Relaxed structures from a DFT study of C5Me5H adsorbed on hydroxylated α-Al2O3(0001), with 15.3 bridging OH per nm²

They can include metastable forms and reference structures, such as a clean host or a free molecule. Learned potentials proposed many of the starting structures, and made any amorphous part.

The free adsorbate (C10H16), relaxed in r2SCAN+rVV10:
26
C10H16
C -2.005 1.765 -0.091
C -0.94 0.733 0.062
C -1.081 -0.605 0.168
C -2.321 -1.424 0.153
C 0.285 -1.226 0.304
C 0.584 -2.27 -0.776
C 1.221 -0.047 0.265
C 2.695 -0.206 0.367
C 0.492 1.081 0.122
C 0.975 2.488 0.034
H -3 1.323 -0.117
H -1.98 2.486 0.732
H -1.871 2.34 -1.012
H -3.218 -0.806 0.126
H -2.355 -2.09 -0.716
H -2.388 -2.066 1.038
H 0.362 -1.716 1.287
H 0.515 -1.813 -1.766
H -0.125 -3.098 -0.73
H 1.587 -2.682 -0.658
H 2.977 -0.763 1.266
H 3.209 0.754 0.398
H 3.1 -0.767 -0.483
H 2.06 2.553 0.105
H 0.674 2.952 -0.91
H 0.55 3.104 0.832

A slab (Al49C10H37O84), relaxed in r2SCAN+rVV10 with the first 35 atoms held:
180
Lattice="12.5758 0 0 -6.2879 10.891 0 0 0 28" pbc="T T F"
Al 0.001 0 5
Al 8.085 1.556 5
Al 3.594 3.112 5
Al -0.897 4.668 5
Al 7.187 6.224 5
Al 2.696 7.78 5
Al -1.796 9.335 5
O 11.002 0.59 5.137
O 1.299 1.069 5.137
O 3.871 1.453 5.137
O 6.511 2.146 5.137
O 9.383 2.625 5.137
O -0.621 3.009 5.137
O 2.019 3.702 5.137
O 4.892 4.181 5.137
O 7.464 4.565 5.137
O -2.472 5.258 5.137
O 0.401 5.737 5.137
O 2.972 6.121 5.137
O 5.612 6.814 5.137
O -4.091 7.293 5.137
O -1.519 7.677 5.137
O 1.121 8.369 5.137
O 3.994 8.848 5.137
O 6.565 9.233 5.137
O -3.37 9.925 5.137
O -0.498 10.404 5.137
O 2.074 10.789 5.137
Al 5.391 1.038 6.002
Al 0.899 2.594 6.002
Al 8.984 4.149 6.002
Al 4.492 5.705 6.002
Al 0.001 7.261 6.002
Al -4.49 8.817 6.002
Al 3.594 10.373 6.002
Al 2.696 0.519 6.281
Al 10.78 2.075 6.281
Al 6.289 3.631 6.281
Al 1.797 5.187 6.281
Al -2.694 6.743 6.281
Al 5.391 8.298 6.281
Al 0.899 9.854 6.28
O 4.275 0.065 7.28
O 6.789 0.559 7.279
O 9.598 0.933 7.279
O -0.217 1.622 7.281
O 2.297 2.115 7.278
O 5.106 2.489 7.279
O 7.868 3.177 7.282
O 10.382 3.67 7.279
O 0.614 4.045 7.279
O 3.377 4.732 7.281
O 5.89 5.227 7.279
O 8.699 5.6 7.28
O -1.114 6.288 7.28
O 1.399 6.783 7.278
O 4.209 7.156 7.279
O 6.97 7.844 7.281
O -3.092 8.338 7.278
O -0.283 8.712 7.279
O 2.479 9.401 7.281
O 4.992 9.895 7.279
O -4.775 10.268 7.279
Al -0.897 4.666 8.15
Al 0.002 -0.001 8.152
Al 8.085 1.554 8.151
Al 3.594 3.109 8.152
Al 7.187 6.222 8.153
Al 2.697 7.778 8.15
Al -1.796 9.334 8.15
Al 5.385 1.038 8.613
Al 0.896 2.592 8.612
Al 8.979 4.15 8.612
Al 4.49 5.704 8.612
Al -0.002 7.263 8.61
Al -4.493 8.818 8.612
Al 3.592 10.374 8.611
O 8.362 0.121 9.465
O 11.185 0.478 9.47
O 1.111 0.963 9.465
O 3.865 1.675 9.463
O 6.694 2.032 9.471
O 9.197 2.521 9.468
O -0.621 3.234 9.467
O 2.199 3.591 9.467
O 4.705 4.074 9.467
O 7.46 4.787 9.466
O -2.289 5.145 9.467
O 0.214 5.634 9.466
O 2.97 6.345 9.463
O 5.795 6.701 9.47
O 8.297 7.186 9.466
O -1.52 7.899 9.461
O 1.305 8.257 9.468
O 3.807 8.743 9.466
O 6.564 9.454 9.464
O -3.187 9.812 9.468
O -0.682 10.299 9.465
Al 2.692 0.515 10.401
Al 10.781 2.073 10.387
Al 6.287 3.629 10.392
Al 1.798 5.185 10.383
Al -2.695 6.741 10.383
Al 5.391 8.297 10.387
Al 0.901 9.853 10.385
Al 12.559 0.017 10.723
Al 8.062 1.577 10.722
Al 3.568 3.125 10.722
Al -0.921 4.689 10.72
Al 7.164 6.244 10.726
Al 2.674 7.8 10.72
Al -1.817 9.354 10.718
O 6.945 0.44 11.618
H 4.815 0.613 11.63
O 9.603 1.104 11.576
O -0.42 1.544 11.626
O 2.444 2 11.603
H 0.341 2.15 11.635
O 5.111 2.652 11.567
O 7.661 3.097 11.632
O -2.042 3.555 11.614
O 0.618 4.221 11.584
O 3.174 4.658 11.616
O 6.037 5.112 11.612
H 3.931 5.269 11.63
O 8.706 5.765 11.568
O -1.321 6.209 11.628
O 1.551 6.667 11.614
H -0.572 6.829 11.647
O 4.213 7.323 11.57
O 6.764 7.767 11.633
O -2.944 8.219 11.6
O -0.276 8.876 11.567
O 2.274 9.32 11.63
O 5.139 9.777 11.606
O -4.771 10.441 11.581
O -2.213 10.874 11.621
H 8.412 3.715 11.651
H 7.513 8.388 11.654
H 3.029 9.932 11.652
H 7.369 0.144 12.427
H -1.631 3.27 12.433
H 6.421 4.822 12.442
H 1.965 6.387 12.434
H -2.559 7.924 12.429
H 5.537 9.497 12.433
H 9.748 1.4 12.475
H 2.794 1.754 12.468
H 5.263 2.872 12.486
H 0.749 4.562 12.47
H 8.878 6.018 12.474
H 4.381 7.59 12.473
H -0.097 9.128 12.473
H -4.614 10.739 12.483
H 5.379 0.578 13.848
H 1.025 2.551 13.817
H 11.991 0.311 13.899
H 3.213 4.373 13.945
H -2.444 9.497 13.934
H -4.042 8.941 14.444
H 6.497 9.738 14.519
C 2.622 0.152 14.721
C 1.363 0.647 14.71
C -3.225 9.62 14.689
C -6.222 10.809 14.687
C 5.06 1.045 14.785
C 3.586 1.268 14.78
C 1.432 2.152 14.761
C 2.912 2.442 14.812
H 5.617 1.976 14.9
C 3.448 3.827 14.866
H 4.532 3.838 14.987
H 12.103 0.026 15.635
H 5.356 0.377 15.598
H 3.022 4.388 15.704
H -2.806 9.314 15.653
H -0.416 2.502 15.851
C 0.643 2.756 15.925
H 0.725 3.844 15.935
H 1.02 2.375 16.877

A slab (Al49C10H37O84), relaxed in r2SCAN+rVV10 with the first 35 atoms held:
180
Lattice="12.5758 0 0 -6.2879 10.891 0 0 0 28" pbc="T T F"
Al 0.001 0 5
Al 8.085 1.556 5
Al 3.594 3.112 5
Al -0.897 4.668 5
Al 7.187 6.224 5
Al 2.696 7.78 5
Al -1.796 9.335 5
O 11.002 0.59 5.137
O 1.299 1.069 5.137
O 3.871 1.453 5.137
O 6.511 2.146 5.137
O 9.383 2.625 5.137
O -0.621 3.009 5.137
O 2.019 3.702 5.137
O 4.892 4.181 5.137
O 7.464 4.565 5.137
O -2.472 5.258 5.137
O 0.401 5.737 5.137
O 2.972 6.121 5.137
O 5.612 6.814 5.137
O -4.091 7.293 5.137
O -1.519 7.677 5.137
O 1.121 8.369 5.137
O 3.994 8.848 5.137
O 6.565 9.233 5.137
O -3.37 9.925 5.137
O -0.498 10.404 5.137
O 2.074 10.789 5.137
Al 5.391 1.038 6.002
Al 0.899 2.594 6.002
Al 8.984 4.149 6.002
Al 4.492 5.705 6.002
Al 0.001 7.261 6.002
Al -4.49 8.817 6.002
Al 3.594 10.373 6.002
Al 2.697 0.519 6.281
Al 10.78 2.074 6.28
Al 6.289 3.631 6.281
Al 1.797 5.186 6.28
Al -2.694 6.743 6.28
Al 5.391 8.298 6.281
Al 0.897 9.855 6.281
O 4.274 0.067 7.28
O 6.789 0.561 7.277
O 9.6 0.933 7.278
O -0.214 1.619 7.281
O 2.297 2.116 7.279
O 5.105 2.491 7.278
O 7.869 3.177 7.28
O 10.382 3.669 7.275
O 0.614 4.044 7.278
O 3.374 4.735 7.284
O 5.889 5.227 7.278
O 8.699 5.6 7.278
O -1.115 6.288 7.277
O 1.398 6.783 7.279
O 4.205 7.155 7.28
O 6.971 7.843 7.281
O -3.09 8.337 7.28
O -0.285 8.711 7.28
O 2.478 9.401 7.279
O 4.994 9.893 7.277
O -4.772 10.266 7.279
Al -0.899 4.667 8.143
Al 7.187 6.221 8.15
Al 2.692 7.781 8.146
Al 8.086 1.554 8.153
Al 3.594 3.111 8.153
Al -1.795 9.338 8.158
Al -6.283 10.885 8.151
Al 5.388 1.042 8.613
Al 0.897 2.587 8.611
Al 8.977 4.146 8.609
Al 4.483 5.709 8.613
Al -0.003 7.264 8.607
Al -4.486 8.815 8.614
Al 3.593 10.374 8.609
O 8.363 0.129 9.455
O 11.192 0.47 9.467
O 1.12 0.96 9.468
O 3.869 1.683 9.463
O 6.695 2.041 9.465
O 9.198 2.518 9.465
O -0.626 3.22 9.459
O 2.193 3.59 9.472
O 4.7 4.082 9.467
O 7.461 4.789 9.462
O -2.293 5.139 9.462
O 0.203 5.632 9.464
O 2.957 6.35 9.471
O 5.794 6.701 9.47
O 8.302 7.186 9.469
O -1.514 7.886 9.472
O 1.3 8.266 9.47
O 3.814 8.741 9.458
O 6.569 9.452 9.464
O -3.177 9.802 9.471
O -0.686 10.3 9.459
Al 2.713 0.51 10.386
Al 10.779 2.053 10.387
Al 6.286 3.632 10.385
Al 1.777 5.188 10.385
Al -2.69 6.733 10.389
Al 5.395 8.296 10.389
Al 0.901 9.886 10.389
Al -0.007 0.015 10.723
Al 8.066 1.585 10.731
Al 3.563 3.144 10.725
Al -0.94 4.643 10.703
Al 7.166 6.245 10.72
Al 2.684 7.815 10.707
Al -1.785 9.337 10.739
O 6.917 0.474 11.577
H 4.849 0.577 11.645
O 9.606 1.083 11.562
O -0.415 1.534 11.63
O 2.458 1.999 11.625
O 5.105 2.677 11.571
O 7.664 3.107 11.629
O 10.512 3.524 11.594
H 8.418 3.722 11.647
O 0.607 4.236 11.574
O 3.15 4.683 11.607
O 6.047 5.114 11.615
H 3.891 5.311 11.628
O 8.704 5.766 11.572
O -1.347 6.14 11.648
O 1.487 6.732 11.614
O 4.205 7.318 11.568
O 6.766 7.764 11.63
O -2.909 8.205 11.623
O -0.24 8.99 11.634
O 2.293 9.341 11.598
O 5.149 9.775 11.608
H 3.04 9.962 11.632
O -4.755 10.427 11.568
O -2.207 10.872 11.614
H 0.336 2.151 11.655
H -0.508 6.612 11.698
H 7.513 8.385 11.652
H 0.189 8.142 11.791
H 7.151 0.112 12.433
H 2.888 1.687 12.426
H -1.689 3.272 12.441
H 6.477 4.811 12.419
H 5.534 9.486 12.439
H 9.774 1.32 12.474
H 5.288 2.915 12.479
H 0.693 4.551 12.48
H 8.86 6.058 12.47
H 1.827 6.463 12.479
H 4.354 7.557 12.483
H -2.51 7.948 12.459
H -4.583 10.683 12.474
H 2.286 3.803 13.782
H 4.678 5.246 13.808
H 1.911 8.593 13.876
H -0.338 2.941 14.044
H -0.546 7.81 14.048
H -1.47 4.251 14.453
H -1.555 6.442 14.546
C -0.525 3.777 14.729
C 2.044 4.312 14.729
C 0.601 4.752 14.711
C 0.555 6.105 14.744
C 2.809 5.608 14.771
C 4.294 5.644 14.754
C 1.932 6.64 14.782
C -0.642 6.993 14.771
C 2.219 8.104 14.807
H 4.684 6.657 14.866
H 3.282 8.306 14.949
H 4.721 5.037 15.559
H 1.678 8.594 15.622
H -0.661 3.334 15.723
H 1.761 2.455 15.823
H -0.758 7.46 15.755
H 3.413 3.069 15.88
C 2.362 3.364 15.889
H 2.149 3.846 16.846

A slab (Al49C10H37O84), relaxed in r2SCAN+rVV10 with the first 35 atoms held:
180
Lattice="12.5758 0 0 -6.2879 10.891 0 0 0 28" pbc="T T F"
Al 0.001 0 5
Al 8.085 1.556 5
Al 3.594 3.112 5
Al -0.897 4.668 5
Al 7.187 6.224 5
Al 2.696 7.78 5
Al -1.796 9.335 5
O 11.002 0.59 5.137
O 1.299 1.069 5.137
O 3.871 1.453 5.137
O 6.511 2.146 5.137
O 9.383 2.625 5.137
O -0.621 3.009 5.137
O 2.019 3.702 5.137
O 4.892 4.181 5.137
O 7.464 4.565 5.137
O -2.472 5.258 5.137
O 0.401 5.737 5.137
O 2.972 6.121 5.137
O 5.612 6.814 5.137
O -4.091 7.293 5.137
O -1.519 7.677 5.137
O 1.121 8.369 5.137
O 3.994 8.848 5.137
O 6.565 9.233 5.137
O -3.37 9.925 5.137
O -0.498 10.404 5.137
O 2.074 10.789 5.137
Al 5.391 1.038 6.002
Al 0.899 2.594 6.002
Al 8.984 4.149 6.002
Al 4.492 5.705 6.002
Al 0.001 7.261 6.002
Al -4.49 8.817 6.002
Al 3.594 10.373 6.002
Al 2.696 0.519 6.281
Al 10.78 2.075 6.281
Al 6.289 3.631 6.281
Al 1.797 5.187 6.281
Al -2.694 6.743 6.281
Al 5.39 8.299 6.281
Al 0.899 9.854 6.281
O 4.275 0.066 7.281
O 6.788 0.559 7.277
O 9.598 0.933 7.279
O -0.217 1.621 7.282
O 2.297 2.115 7.279
O 5.106 2.489 7.278
O 7.868 3.177 7.281
O 10.382 3.671 7.279
O 0.614 4.044 7.28
O 3.377 4.733 7.28
O 5.891 5.227 7.278
O 8.7 5.6 7.279
O -1.115 6.288 7.281
O 1.399 6.782 7.278
O 4.208 7.156 7.279
O 6.97 7.845 7.281
O -3.092 8.339 7.279
O -0.284 8.712 7.279
O 2.479 9.4 7.28
O 4.992 9.894 7.279
O -4.775 10.268 7.279
Al 3.595 3.11 8.149
Al 7.189 6.222 8.15
Al 2.695 7.778 8.15
Al 8.085 1.553 8.152
Al -0.897 4.666 8.153
Al -1.794 9.334 8.152
Al -6.287 10.889 8.151
Al 5.388 1.037 8.611
Al 0.894 2.594 8.612
Al 8.981 4.148 8.612
Al 4.49 5.707 8.61
Al -0.002 7.262 8.612
Al -4.492 8.818 8.611
Al 3.589 10.374 8.612
O 8.357 0.119 9.462
O 11.185 0.477 9.471
O 1.112 0.966 9.468
O 3.871 1.678 9.466
O 6.69 2.035 9.467
O 9.196 2.518 9.466
O -0.624 3.232 9.466
O 2.203 3.589 9.467
O 4.705 4.078 9.466
O 7.462 4.79 9.462
O -2.289 5.145 9.471
O 0.212 5.63 9.465
O 2.972 6.343 9.461
O 5.797 6.702 9.468
O 8.298 7.188 9.466
O -1.521 7.899 9.464
O 1.304 8.256 9.468
O 3.809 8.743 9.465
O 6.565 9.457 9.465
O -3.188 9.813 9.47
O -0.686 10.298 9.464
Al 2.696 0.517 10.386
Al 10.778 2.073 10.392
Al 6.289 3.63 10.382
Al 1.796 5.185 10.382
Al -2.694 6.742 10.387
Al 5.392 8.297 10.385
Al 0.895 9.85 10.4
Al 12.553 0.022 10.722
Al 8.059 1.569 10.722
Al 3.57 3.133 10.719
Al -0.921 4.689 10.726
Al 7.165 6.245 10.72
Al 2.674 7.798 10.718
Al -1.814 9.352 10.722
O 6.936 0.444 11.602
H 4.833 0.596 11.635
O 9.602 1.097 11.566
O -0.424 1.541 11.632
O 2.449 2 11.614
O 5.109 2.667 11.585
O 7.665 3.103 11.614
O -2.049 3.556 11.611
H 8.423 3.714 11.627
O 0.621 4.209 11.568
O 3.17 4.654 11.628
O 6.043 5.112 11.614
H 3.919 5.274 11.647
O 8.705 5.767 11.57
O -1.321 6.211 11.633
O 1.547 6.663 11.6
O 4.216 7.32 11.567
O 6.765 7.765 11.629
O -2.946 8.222 11.607
O -0.28 8.886 11.581
O 2.278 9.319 11.62
O 5.148 9.775 11.617
H 3.018 9.949 11.629
O -4.769 10.439 11.576
O -2.216 10.881 11.625
H 0.327 2.159 11.652
H -0.572 6.832 11.655
H 7.521 8.377 11.652
H 2.861 1.714 12.433
H -1.665 3.266 12.442
H 6.458 4.831 12.433
H 1.932 6.368 12.428
H -2.547 7.943 12.434
H 5.571 9.479 12.427
H 7.289 0.197 12.465
H 9.75 1.317 12.486
H 5.237 3.015 12.468
H 0.793 4.462 12.474
H 8.872 6.035 12.473
H 4.393 7.573 12.473
H -0.125 9.19 12.482
H -4.626 10.736 12.474
H 5.556 1.05 13.8
H 3.593 9.911 13.833
H 7.757 2.847 13.928
H 2.029 7.961 13.921
H -2.366 9.71 13.881
H 0.429 7.426 14.444
H -1.594 8.248 14.533
C 5.958 0.65 14.746
C 1.256 8.096 14.681
C -1.726 9.323 14.681
C 0.833 9.525 14.71
C -0.42 10.037 14.701
C 7.441 0.919 14.796
C 7.996 2.298 14.845
C 3.282 10.386 14.769
C 1.812 10.629 14.766
H 10.14 0.418 14.881
H 9.082 2.294 14.954
H 1.679 7.789 15.644
H -2.269 9.454 15.623
H 3.57 9.716 15.584
H 7.588 2.864 15.689
H 4.113 1.034 15.832
C 5.177 1.271 15.906
H 5.276 2.358 15.911
H 5.547 0.889 16.86

A slab (Al49C10H37O84), relaxed in r2SCAN+rVV10 with the first 35 atoms held:
180
Lattice="12.5758 0 0 -6.2879 10.891 0 0 0 28" pbc="T T F"
Al 0.001 0 5
Al 8.085 1.556 5
Al 3.594 3.112 5
Al -0.897 4.668 5
Al 7.187 6.224 5
Al 2.696 7.78 5
Al -1.796 9.335 5
O 11.002 0.59 5.137
O 1.299 1.069 5.137
O 3.871 1.453 5.137
O 6.511 2.146 5.137
O 9.383 2.625 5.137
O -0.621 3.009 5.137
O 2.019 3.702 5.137
O 4.892 4.181 5.137
O 7.464 4.565 5.137
O -2.472 5.258 5.137
O 0.401 5.737 5.137
O 2.972 6.121 5.137
O 5.612 6.814 5.137
O -4.091 7.293 5.137
O -1.519 7.677 5.137
O 1.121 8.369 5.137
O 3.994 8.848 5.137
O 6.565 9.233 5.137
O -3.37 9.925 5.137
O -0.498 10.404 5.137
O 2.074 10.789 5.137
Al 5.391 1.038 6.002
Al 0.899 2.594 6.002
Al 8.984 4.149 6.002
Al 4.492 5.705 6.002
Al 0.001 7.261 6.002
Al -4.49 8.817 6.002
Al 3.594 10.373 6.002
Al 2.696 0.519 6.282
Al 10.78 2.075 6.281
Al 6.289 3.631 6.281
Al 1.797 5.187 6.281
Al -2.694 6.743 6.281
Al 5.39 8.299 6.281
Al 0.899 9.854 6.281
O 4.275 0.066 7.281
O 6.788 0.559 7.278
O 9.598 0.933 7.28
O -0.216 1.622 7.281
O 2.297 2.115 7.279
O 5.106 2.489 7.278
O 7.869 3.178 7.28
O 10.382 3.671 7.278
O 0.615 4.045 7.279
O 3.377 4.733 7.28
O 5.891 5.227 7.278
O 8.7 5.601 7.279
O -1.115 6.288 7.28
O 1.399 6.782 7.277
O 4.208 7.156 7.279
O 6.97 7.845 7.281
O -3.093 8.339 7.278
O -0.283 8.711 7.278
O 2.48 9.401 7.279
O 4.993 9.895 7.278
O -4.774 10.268 7.28
Al 3.596 3.111 8.149
Al -0.897 4.667 8.149
Al 2.695 7.778 8.149
Al 0.001 -0.001 8.151
Al 8.085 1.555 8.153
Al 7.188 6.222 8.15
Al -1.795 9.334 8.153
Al 5.389 1.036 8.613
Al 0.896 2.594 8.611
Al 8.98 4.148 8.611
Al 4.489 5.707 8.61
Al -0.001 7.264 8.611
Al -4.492 8.819 8.611
Al 3.589 10.374 8.612
O 8.358 0.121 9.463
O 11.187 0.477 9.469
O 1.113 0.965 9.467
O 3.869 1.677 9.463
O 6.695 2.038 9.463
O 9.195 2.521 9.468
O -0.623 3.232 9.464
O 2.202 3.591 9.468
O 4.705 4.079 9.464
O 7.464 4.788 9.466
O -2.289 5.144 9.468
O 0.214 5.632 9.465
O 2.971 6.344 9.463
O 5.799 6.701 9.466
O 8.299 7.189 9.467
O -1.525 7.898 9.46
O 1.31 8.257 9.462
O 3.811 8.744 9.465
O 6.566 9.457 9.465
O -3.187 9.812 9.473
O -0.688 10.293 9.463
Al 2.698 0.517 10.385
Al 10.779 2.073 10.386
Al 6.29 3.629 10.384
Al 1.797 5.188 10.386
Al -2.693 6.742 10.382
Al 5.393 8.298 10.383
Al 0.898 9.852 10.395
Al 12.554 0.021 10.723
Al 8.06 1.569 10.728
Al 3.57 3.135 10.719
Al -0.921 4.685 10.719
Al 7.166 6.244 10.721
Al 2.677 7.802 10.717
Al -1.81 9.354 10.727
O 6.913 0.448 11.574
H 4.837 0.594 11.631
O 9.608 1.098 11.559
O -0.422 1.543 11.63
O 2.447 2.001 11.61
H 0.332 2.157 11.649
O 5.111 2.666 11.565
O 7.661 3.093 11.637
O -2.044 3.556 11.614
O 0.621 4.215 11.57
O 3.169 4.656 11.629
O 6.045 5.111 11.613
H 3.921 5.271 11.645
O 8.708 5.771 11.571
O -1.315 6.213 11.618
O 1.549 6.673 11.61
H -0.56 6.826 11.618
O 4.221 7.317 11.559
O 6.765 7.765 11.63
O -2.938 8.225 11.618
O -0.268 8.875 11.554
O 2.277 9.322 11.62
O 5.145 9.777 11.616
H 3.016 9.952 11.637
O -4.768 10.437 11.573
O -2.215 10.882 11.627
H 8.419 3.703 11.655
H 7.518 8.381 11.651
H 2.851 1.714 12.432
H -1.641 3.261 12.434
H 6.452 4.819 12.432
H 1.943 6.391 12.439
H -2.535 7.936 12.44
H 5.554 9.48 12.432
H 7.11 0.188 12.479
H 9.766 1.342 12.47
H 5.27 2.946 12.465
H 0.786 4.481 12.473
H 8.864 6.048 12.474
H 4.423 7.533 12.468
H -0.022 8.953 12.48
H -4.613 10.717 12.475
H 2.762 8.185 13.848
H -1.747 9.789 13.834
H -1.319 6.833 13.936
H 4.817 1.535 14.049
H 3.07 10.653 13.962
H 6.494 2.064 14.25
H 8.552 1.259 14.482
C 8.683 0.198 14.705
C 5.712 1.424 14.668
C 1.09 10.366 14.723
C -0.157 10.888 14.711
C 2.213 8.032 14.783
C -0.302 8.524 14.813
C 1 8.895 14.784
C -1.158 9.765 14.767
H 1.966 6.973 14.871
C -0.872 7.151 14.885
H -0.106 6.412 15.127
H 2.889 8.289 15.604
H 9.186 0.125 15.675
H 5.463 1.806 15.665
H -1.648 7.083 15.653
H -2.849 9.069 15.948
C -2.131 9.89 15.942
H -2.695 10.823 15.882
H -1.586 9.88 16.889
